Na2CdCl2Br2 (I4/mmm)

Na2CdCl2Br2 was built from Rb2CdCl2Br2 (I4/mmm; itself a constructed crystal) by replacing Rb by Na.

The geometry is from r2SCAN (500 eV cutoff) under symmetry constraints. Values from the hybrid HSE06 and PBEsol follow a separate relaxation.

Computing times, on virtual CPUs of a shared Intel Xeon server
Method | k-points | One run
r2SCAN | 5×5×5 | 49 s on 1 CPU
PBEsol | 5×5×5 | 28 s on 1 CPU
PBE0 | 3×3×3 | 55 s on 1 CPU
HSE06 | 3×3×3 | 65 s on 1 CPU
One run is the wall time to compute the 7-atom cell from scratch, at fixed geometry with those k-points, plus any analysis of its bands, orbitals and charges, which differs between methods. Semilocal runs correct the energies, forces and stresses of PBE0 and HSE06 for a coarse k-mesh, and a single run's time leaves them out.

A machine-learned potential finds that this structure, once disturbed, distorts and gains at least 94 meV per atom. The formation energy's elemental references include the Br2 molecule. The HSE06 k-mesh is coarse, which can put its gap about 0.05 eV off.

The crystal is tetragonal (I4/mmm). Its primitive cell in extended XYZ format, in Å:
7
Lattice="0 -5.1776 0 -5.1776 0 0 2.5888 -2.5888 -7.5567" pbc="T T T"
Cl 0 -2.589 0
Cl -2.589 0 0
Br -2.589 -2.589 -4.857
Br 0 -5.178 -2.7
Na -2.589 -2.589 -2.015
Na 0 -5.178 -5.542
Cd 0 0 0

Cd has 2 Br at 2.70 and 4 Cl at 2.59 Å.

At 0 K, r2SCAN finds it unstable, with imaginary vibration at the zone centre (down to 79i cm⁻¹).

Property | Method and value
Band gap (eV) | r2SCAN gives 3.20, HSE06 gives 3.80, PBEsol gives 2.57
Formation energy (eV/atom) | r2SCAN gives −1.556, HSE06 gives −1.427, PBEsol gives −1.347
Volume per atom (Å³) | r2SCAN gives 28.94, HSE06 gives 29.38, PBEsol gives 28.34
Harmonic-mean electron mass (m_e) | r2SCAN gives 0.446, HSE06 gives 0.404, PBEsol gives 0.399
Harmonic-mean hole mass (m_e) | r2SCAN gives 1.58, HSE06 gives 1.53, PBEsol gives 1.47
Long-wavelength refractive index | r2SCAN gives 1.70, PBEsol gives 1.79

In r2SCAN the gap is indirect; the valence edge is mainly Br p.